Relaxed structures: P-3m1 TiSe2(0001) on I-42d CuInS2(101)

12 cells of TiSe2(0001) on 4 of CuInS2(101), with [1-210] along [010]; the film is strained by +3.3% and +0.9% in the plane and −0.9% along its normal. The learned potential PET-MAD placed the film on the substrate, for up to three pairs of terminations. DFT then relaxed up to 6 Å on each side of the interface, with the rest of the substrate held and the rest of the film rigid, and the same atoms of each slab alone.

The interface (40 Cu, 40 In, 80 S, 48 Se and 24 Ti atoms), relaxed in r2SCAN+rVV10:
232
Lattice="-10.9942 0 0 0 -12.3887 0 0 0 50.4" pbc="T T F"
S -9.641 -6.723 7.627
S -4.144 -6.723 7.627
S -6.893 -0.528 7.627
S -1.396 -0.528 7.627
S -6.635 -9.101 8.828
S -1.138 -9.101 8.828
S -9.383 -2.906 8.828
S -3.886 -2.906 8.828
In -7.855 -11.172 8.912
In -2.358 -11.172 8.912
In -10.604 -4.978 8.912
In -5.107 -4.978 8.912
In -8.228 -7.369 9.492
In -2.731 -7.369 9.492
In -10.977 -1.175 9.492
In -5.48 -1.175 9.492
S -9.729 -11.562 10.409
S -4.232 -11.562 10.409
S -6.98 -5.368 10.409
S -1.483 -5.368 10.409
Cu -5.6 -9.716 10.767
Cu -0.102 -9.716 10.767
Cu -8.348 -3.522 10.767
Cu -2.851 -3.522 10.767
S -9.757 -7.928 11.411
S -4.26 -7.928 11.411
S -7.009 -1.733 11.411
S -1.512 -1.733 11.411
Cu -8.227 -12.274 12.013
Cu -2.73 -12.274 12.013
Cu -10.976 -6.079 12.013
Cu -5.479 -6.079 12.013
S -6.885 -10.466 12.523
S -1.388 -10.466 12.523
S -9.634 -4.272 12.523
S -4.137 -4.272 12.523
In -8.246 -8.537 13.271
In -2.748 -8.537 13.271
In -5.497 -2.343 13.271
In 0 -2.343 13.271
S -6.712 -6.684 13.887
S -1.215 -6.684 13.887
S -9.46 -0.489 13.887
S -3.963 -0.489 13.887
In -5.497 -11.024 14.503
In 0 -11.024 14.503
In -8.246 -4.83 14.503
In -2.748 -4.83 14.503
S -9.62 -9.1 15.261
S -4.123 -9.1 15.261
S -6.871 -2.906 15.261
S -1.374 -2.906 15.261
Cu -5.497 -7.317 15.734
Cu 0 -7.317 15.734
Cu -8.246 -1.123 15.734
Cu -2.748 -1.123 15.734
S -7.031 -11.658 16.35
S -1.534 -11.658 16.35
S -9.78 -5.464 16.35
S -4.282 -5.464 16.35
Cu -8.246 -9.805 16.966
Cu -2.748 -9.805 16.966
Cu -5.497 -3.61 16.966
Cu 0 -3.61 16.966
S -6.871 -8.022 17.439
S -1.374 -8.022 17.439
S -9.62 -1.828 17.439
S -4.123 -1.828 17.439
In -5.497 -12.292 18.197
In 0 -12.292 18.197
In -8.246 -6.098 18.197
In -2.748 -6.098 18.197
S -9.46 -10.439 18.813
S -3.963 -10.439 18.813
S -6.712 -4.244 18.813
S -1.215 -4.244 18.813
In -5.497 -8.585 19.429
In 0 -8.585 19.429
In -8.246 -2.391 19.429
In -2.748 -2.391 19.429
S -9.62 -6.661 20.188
S -4.123 -6.661 20.188
S -6.871 -0.467 20.188
S -1.374 -0.467 20.188
Cu -8.246 -11.073 20.661
Cu -2.748 -11.073 20.661
Cu -5.497 -4.878 20.661
Cu 0 -4.878 20.661
S -7.031 -9.219 21.276
S -1.534 -9.219 21.276
S -9.78 -3.025 21.276
S -4.282 -3.025 21.276
Cu -8.246 -7.366 21.892
Cu -2.748 -7.366 21.892
Cu -5.497 -1.171 21.892
Cu 0 -1.171 21.892
S -9.62 -11.777 22.365
S -4.123 -11.777 22.365
S -6.871 -5.583 22.365
S -1.374 -5.583 22.365
In -5.497 -9.853 23.124
In 0 -9.853 23.124
In -8.246 -3.659 23.124
In -2.748 -3.659 23.124
S -9.46 -8 23.739
S -3.963 -8 23.739
S -6.712 -1.805 23.739
S -1.215 -1.805 23.739
In -8.246 -12.341 24.355
In -2.748 -12.341 24.355
In -5.497 -6.146 24.355
In 0 -6.146 24.355
S -6.871 -10.416 25.114
S -1.374 -10.416 25.114
S -9.62 -4.222 25.114
S -4.123 -4.222 25.114
Cu -8.246 -8.633 25.587
Cu -2.748 -8.633 25.587
Cu -5.497 -2.439 25.587
Cu 0 -2.439 25.587
S -7.031 -6.78 26.203
S -1.534 -6.78 26.203
S -9.78 -0.586 26.203
S -4.282 -0.586 26.203
Cu -10.954 -11.09 26.795
Cu -5.502 -11.128 26.812
Cu -8.271 -4.94 26.842
Cu -2.716 -4.904 26.788
S -9.601 -9.306 27.302
S -4.128 -9.345 27.266
S -6.91 -3.128 27.253
S -1.343 -3.146 27.298
In -2.744 -1.254 28.05
In -5.512 -7.456 28.058
In -0.017 -7.424 28.07
In -8.298 -1.254 28.087
S -1.224 -11.757 28.593
S -6.809 -11.724 28.599
S -4.017 -5.553 28.557
S -9.524 -5.533 28.683
In -2.798 -9.946 29.289
In -5.561 -3.716 29.256
In -8.306 -9.864 29.375
In -0.127 -3.717 29.422
Cu -5.211 -12.174 30.027
S -4.181 -1.774 30.024
Cu -10.662 -12.138 30.113
S -6.818 -7.968 30.142
S -1.451 -7.965 30.052
Cu -7.89 -5.973 30.105
Cu -2.486 -5.987 30.084
S -9.666 -1.773 30.126
S -4.053 -10.731 31.183
S -6.777 -4.426 31.201
S -9.629 -10.569 31.251
S -1.556 -4.387 31.251
Cu -8.267 -2.855 31.432
Cu -0.217 -9.094 31.499
Cu -5.369 -9.003 31.463
Cu -3.19 -2.959 31.648
Se -6.337 -12.036 33.811
Se -0.82 -8.959 33.83
Se -9.984 -5.851 33.844
Se -4.408 -2.8 33.77
Se -9.992 -12.09 33.936
Se -2.631 -12.073 33.863
Se -8.14 -8.955 33.881
Se -4.566 -8.916 33.86
Se -6.324 -5.895 33.916
Se -2.659 -5.879 33.881
Se -8.202 -2.743 33.862
Se -0.782 -2.745 33.917
Ti -0.852 -11.064 35.346
Ti -4.487 -11.048 35.335
Ti -2.704 -7.905 35.346
Ti -6.351 -1.683 35.289
Ti -8.185 -11.01 35.396
Ti -9.98 -7.918 35.353
Ti -6.37 -7.939 35.438
Ti -8.145 -4.853 35.359
Ti -4.506 -4.868 35.353
Ti -0.812 -4.837 35.395
Ti -2.644 -1.767 35.368
Ti -10.04 -1.721 35.458
Se -9.999 -9.998 36.841
Se -2.672 -10.01 36.806
Se -0.833 -6.935 36.832
Se -6.309 -3.784 36.787
Se -2.663 -3.819 36.85
Se -8.103 -0.726 36.847
Se -4.502 -0.733 36.795
Se -6.311 -10.033 36.861
Se -8.183 -6.902 36.88
Se -4.477 -6.913 36.871
Se -9.974 -3.837 36.875
Se -0.843 -0.709 36.903
Se -9.993 -12.1 39.871
Se -6.329 -12.1 39.871
Se -2.664 -12.1 39.871
Se -8.161 -9.003 39.871
Se -4.496 -9.003 39.871
Se -0.832 -9.003 39.871
Se -9.993 -5.905 39.871
Se -6.329 -5.905 39.871
Se -2.664 -5.905 39.871
Se -8.161 -2.808 39.871
Se -4.496 -2.808 39.871
Se -0.832 -2.808 39.871
Ti -8.166 -11.09 41.363
Ti -4.502 -11.09 41.363
Ti -0.837 -11.09 41.363
Ti -9.999 -7.993 41.363
Ti -6.334 -7.993 41.363
Ti -2.669 -7.993 41.363
Ti -8.166 -4.896 41.363
Ti -4.502 -4.896 41.363
Ti -0.837 -4.896 41.363
Ti -9.999 -1.798 41.363
Ti -6.334 -1.798 41.363
Ti -2.669 -1.798 41.363
Se -9.992 -10.057 42.853
Se -6.328 -10.057 42.853
Se -2.663 -10.057 42.853
Se -8.16 -6.96 42.853
Se -4.495 -6.96 42.853
Se -0.831 -6.96 42.853
Se -9.992 -3.863 42.853
Se -6.328 -3.863 42.853
Se -2.663 -3.863 42.853
Se -8.16 -0.765 42.853
Se -4.495 -0.765 42.853
Se -0.831 -0.765 42.853

The strained slab of P-3m1 TiSe2(0001) alone (48 Se and 24 Ti atoms), relaxed in r2SCAN+rVV10:
72
Lattice="-10.9942 0 0 0 -12.3887 0 0 0 22.4" pbc="T T F"
Se -9.99 -12.067 6.711
Se -6.325 -12.067 6.711
Se -2.66 -12.067 6.711
Se -8.156 -8.968 6.712
Se -4.491 -8.968 6.712
Se -0.827 -8.968 6.712
Se -9.99 -5.871 6.712
Se -6.325 -5.871 6.712
Se -2.661 -5.871 6.712
Se -8.158 -2.774 6.711
Se -4.493 -2.774 6.71
Se -0.829 -2.774 6.711
Ti -8.173 -11.02 8.203
Ti -4.508 -11.017 8.204
Ti -0.844 -11.016 8.202
Ti -10.007 -7.92 8.206
Ti -6.342 -7.922 8.205
Ti -2.678 -7.918 8.208
Ti -8.169 -4.824 8.205
Ti -4.505 -4.823 8.203
Ti -0.841 -4.82 8.204
Ti -10 -1.727 8.206
Ti -6.336 -1.728 8.204
Ti -2.672 -1.725 8.207
Se -9.991 -10.018 9.689
Se -6.327 -10.018 9.69
Se -2.662 -10.018 9.69
Se -8.159 -6.92 9.691
Se -4.494 -6.92 9.692
Se -0.83 -6.921 9.691
Se -9.992 -3.824 9.691
Se -6.327 -3.824 9.691
Se -2.663 -3.824 9.691
Se -8.159 -0.727 9.69
Se -4.494 -0.727 9.691
Se -0.829 -0.727 9.69
Se -9.989 -12.086 12.668
Se -6.324 -12.086 12.668
Se -2.659 -12.086 12.668
Se -8.156 -8.989 12.668
Se -4.492 -8.989 12.668
Se -0.827 -8.989 12.668
Se -9.989 -5.892 12.668
Se -6.324 -5.892 12.668
Se -2.659 -5.892 12.668
Se -8.156 -2.795 12.668
Se -4.492 -2.795 12.668
Se -0.827 -2.795 12.668
Ti -8.162 -11.076 14.16
Ti -4.497 -11.076 14.16
Ti -0.832 -11.076 14.16
Ti -9.994 -7.979 14.16
Ti -6.329 -7.979 14.16
Ti -2.664 -7.979 14.16
Ti -8.162 -4.882 14.16
Ti -4.497 -4.882 14.16
Ti -0.832 -4.882 14.16
Ti -9.994 -1.785 14.16
Ti -6.329 -1.785 14.16
Ti -2.664 -1.785 14.16
Se -9.988 -10.043 15.65
Se -6.323 -10.043 15.65
Se -2.658 -10.043 15.65
Se -8.155 -6.946 15.65
Se -4.491 -6.946 15.65
Se -0.826 -6.946 15.65
Se -9.988 -3.849 15.65
Se -6.323 -3.849 15.65
Se -2.658 -3.849 15.65
Se -8.155 -0.752 15.65
Se -4.491 -0.752 15.65
Se -0.826 -0.752 15.65

The interface (40 Cu, 40 In, 80 S, 48 Se and 24 Ti atoms), relaxed in r2SCAN+rVV10:
232
Lattice="-10.9942 0 0 0 -12.3887 0 0 0 50.4" pbc="T T F"
S -9.529 -10.331 7.577
S -4.032 -10.331 7.577
S -6.781 -4.136 7.577
S -1.284 -4.136 7.577
Cu -5.503 -11.726 8.213
Cu -0.006 -11.726 8.213
Cu -8.252 -5.532 8.213
Cu -2.755 -5.532 8.213
Cu -10.684 -8.969 8.865
Cu -5.187 -8.969 8.865
Cu -7.936 -2.775 8.865
Cu -2.439 -2.775 8.865
S -9.752 -6.821 9.044
S -4.255 -6.821 9.044
S -7.004 -0.626 9.044
S -1.507 -0.626 9.044
In -8.35 -10.948 9.625
In -2.852 -10.948 9.625
In -5.601 -4.754 9.625
In -0.104 -4.754 9.625
S -6.77 -9.151 10.408
S -1.273 -9.151 10.408
S -9.519 -2.957 10.408
S -4.022 -2.957 10.408
In -8.245 -7.235 10.993
In -2.747 -7.235 10.993
In -10.993 -1.04 10.993
In -5.496 -1.04 10.993
S -9.6 -11.53 11.732
S -4.103 -11.53 11.732
S -6.851 -5.336 11.732
S -1.354 -5.336 11.732
Cu -10.981 -9.76 12.215
Cu -5.484 -9.76 12.215
Cu -8.233 -3.566 12.215
Cu -2.736 -3.566 12.215
S -9.78 -7.903 12.826
S -4.282 -7.903 12.826
S -7.031 -1.709 12.826
S -1.534 -1.709 12.826
Cu -8.246 -12.244 13.442
Cu -2.748 -12.244 13.442
Cu -5.497 -6.05 13.442
Cu 0 -6.05 13.442
S -6.871 -10.461 13.915
S -1.374 -10.461 13.915
S -9.62 -4.267 13.915
S -4.123 -4.267 13.915
In -8.246 -8.537 14.674
In -2.748 -8.537 14.674
In -5.497 -2.343 14.674
In 0 -2.343 14.674
S -6.712 -6.684 15.29
S -1.215 -6.684 15.29
S -9.46 -0.489 15.29
S -3.963 -0.489 15.29
In -5.497 -11.024 15.905
In 0 -11.024 15.905
In -8.246 -4.83 15.905
In -2.748 -4.83 15.905
S -9.62 -9.1 16.664
S -4.123 -9.1 16.664
S -6.871 -2.906 16.664
S -1.374 -2.906 16.664
Cu -5.497 -7.317 17.137
Cu 0 -7.317 17.137
Cu -8.246 -1.123 17.137
Cu -2.748 -1.123 17.137
S -7.031 -11.658 17.753
S -1.534 -11.658 17.753
S -9.78 -5.464 17.753
S -4.282 -5.464 17.753
Cu -8.246 -9.805 18.369
Cu -2.748 -9.805 18.369
Cu -5.497 -3.61 18.369
Cu 0 -3.61 18.369
S -6.871 -8.022 18.841
S -1.374 -8.022 18.841
S -9.62 -1.828 18.841
S -4.123 -1.828 18.841
In -5.497 -12.292 19.6
In 0 -12.292 19.6
In -8.246 -6.098 19.6
In -2.748 -6.098 19.6
S -9.46 -10.439 20.216
S -3.963 -10.439 20.216
S -6.712 -4.244 20.216
S -1.215 -4.244 20.216
In -5.497 -8.585 20.832
In 0 -8.585 20.832
In -8.246 -2.391 20.832
In -2.748 -2.391 20.832
S -9.62 -6.661 21.591
S -4.123 -6.661 21.591
S -6.871 -0.467 21.591
S -1.374 -0.467 21.591
Cu -8.246 -11.073 22.063
Cu -2.748 -11.073 22.063
Cu -5.497 -4.878 22.063
Cu 0 -4.878 22.063
S -7.031 -9.219 22.679
S -1.534 -9.219 22.679
S -9.78 -3.025 22.679
S -4.282 -3.025 22.679
Cu -8.246 -7.366 23.295
Cu -2.748 -7.366 23.295
Cu -5.497 -1.171 23.295
Cu 0 -1.171 23.295
S -9.62 -11.777 23.768
S -4.123 -11.777 23.768
S -6.871 -5.583 23.768
S -1.374 -5.583 23.768
In -5.497 -9.853 24.526
In 0 -9.853 24.526
In -8.246 -3.659 24.526
In -2.748 -3.659 24.526
S -9.46 -8 25.142
S -3.963 -8 25.142
S -6.712 -1.805 25.142
S -1.215 -1.805 25.142
In -8.246 -12.341 25.758
In -2.748 -12.341 25.758
In -5.497 -6.146 25.758
In 0 -6.146 25.758
S -6.874 -10.422 26.509
S -1.398 -10.406 26.504
S -9.651 -4.211 26.51
S -4.094 -4.242 26.528
Cu -8.248 -8.634 27.002
Cu -2.751 -8.597 27.024
Cu -5.476 -2.449 26.989
Cu -0.067 -2.456 27.066
S -7.045 -6.768 27.583
S -1.509 -6.757 27.609
S -9.809 -0.577 27.556
S -4.248 -0.602 27.59
Cu -5.565 -11.215 28.25
Cu -0.104 -11.182 28.262
Cu -8.398 -5.018 28.274
Cu -2.782 -4.944 28.316
S -4.23 -9.352 28.621
S -9.741 -9.335 28.601
S -6.955 -3.217 28.569
S -1.385 -3.171 28.812
In -8.249 -1.244 29.388
In -10.901 -7.279 29.489
In -5.497 -7.341 29.477
In -2.692 -1.146 29.493
S -6.669 -11.878 30.125
S -1.136 -11.773 30.21
In -7.937 -9.849 30.162
In -2.395 -9.722 30.18
S -3.906 -5.614 30.204
S -9.415 -5.498 30.247
In -5.156 -3.56 30.179
In -10.892 -3.609 30.814
S -7.007 -7.965 31.251
S -1.424 -7.863 31.281
S -4.263 -1.655 31.264
S -9.615 -1.645 31.313
Se -0.853 -3.656 33.764
Se -8.238 -9.848 33.928
Se -4.562 -9.82 33.902
Se -10.039 -6.77 33.905
Se -8.21 -3.659 33.912
Se -4.59 -3.678 33.935
Se -6.421 -0.536 33.926
Se -2.715 -0.51 33.942
Se -0.909 -9.866 33.966
Se -6.373 -6.714 34.005
Se -2.781 -6.74 33.97
Se -10.087 -0.493 34.038
Ti -0.895 -5.753 35.337
Ti -8.229 -11.906 35.441
Ti -4.592 -11.89 35.383
Ti -10.09 -8.831 35.429
Ti -2.73 -8.831 35.448
Ti -8.23 -5.726 35.434
Ti -10.038 -2.613 35.414
Ti -6.421 -2.633 35.414
Ti -2.803 -2.582 35.379
Ti -0.907 -11.909 35.517
Ti -6.408 -8.793 35.451
Ti -4.556 -5.713 35.515
Se -6.388 -10.888 36.918
Se -2.771 -10.879 36.946
Se -8.236 -7.798 36.917
Se -4.569 -7.807 36.947
Se -0.897 -7.773 36.892
Se -10.095 -4.692 36.869
Se -6.418 -4.672 36.95
Se -2.68 -4.663 36.867
Se -0.919 -1.654 36.883
Se -8.229 -1.616 36.908
Se -4.557 -1.599 36.875
Se -10.054 -10.865 36.963
Se -8.237 -9.88 39.936
Se -4.572 -9.88 39.936
Se -0.907 -9.88 39.936
Se -10.069 -6.783 39.936
Se -6.405 -6.783 39.936
Se -2.74 -6.783 39.936
Se -8.237 -3.686 39.936
Se -4.572 -3.686 39.936
Se -0.907 -3.686 39.936
Se -10.069 -0.589 39.936
Se -6.405 -0.589 39.936
Se -2.74 -0.589 39.936
Ti -8.242 -11.967 41.429
Ti -4.577 -11.967 41.429
Ti -0.913 -11.967 41.429
Ti -10.075 -8.87 41.429
Ti -6.41 -8.87 41.429
Ti -2.745 -8.87 41.429
Ti -8.242 -5.773 41.429
Ti -4.577 -5.773 41.429
Ti -0.913 -5.773 41.429
Ti -10.075 -2.676 41.429
Ti -6.41 -2.676 41.429
Ti -2.745 -2.676 41.429
Se -10.068 -10.934 42.919
Se -6.404 -10.934 42.919
Se -2.739 -10.934 42.919
Se -8.236 -7.837 42.919
Se -4.571 -7.837 42.919
Se -0.907 -7.837 42.919
Se -10.068 -4.74 42.919
Se -6.404 -4.74 42.919
Se -2.739 -4.74 42.919
Se -8.236 -1.643 42.919
Se -4.571 -1.643 42.919
Se -0.907 -1.643 42.919
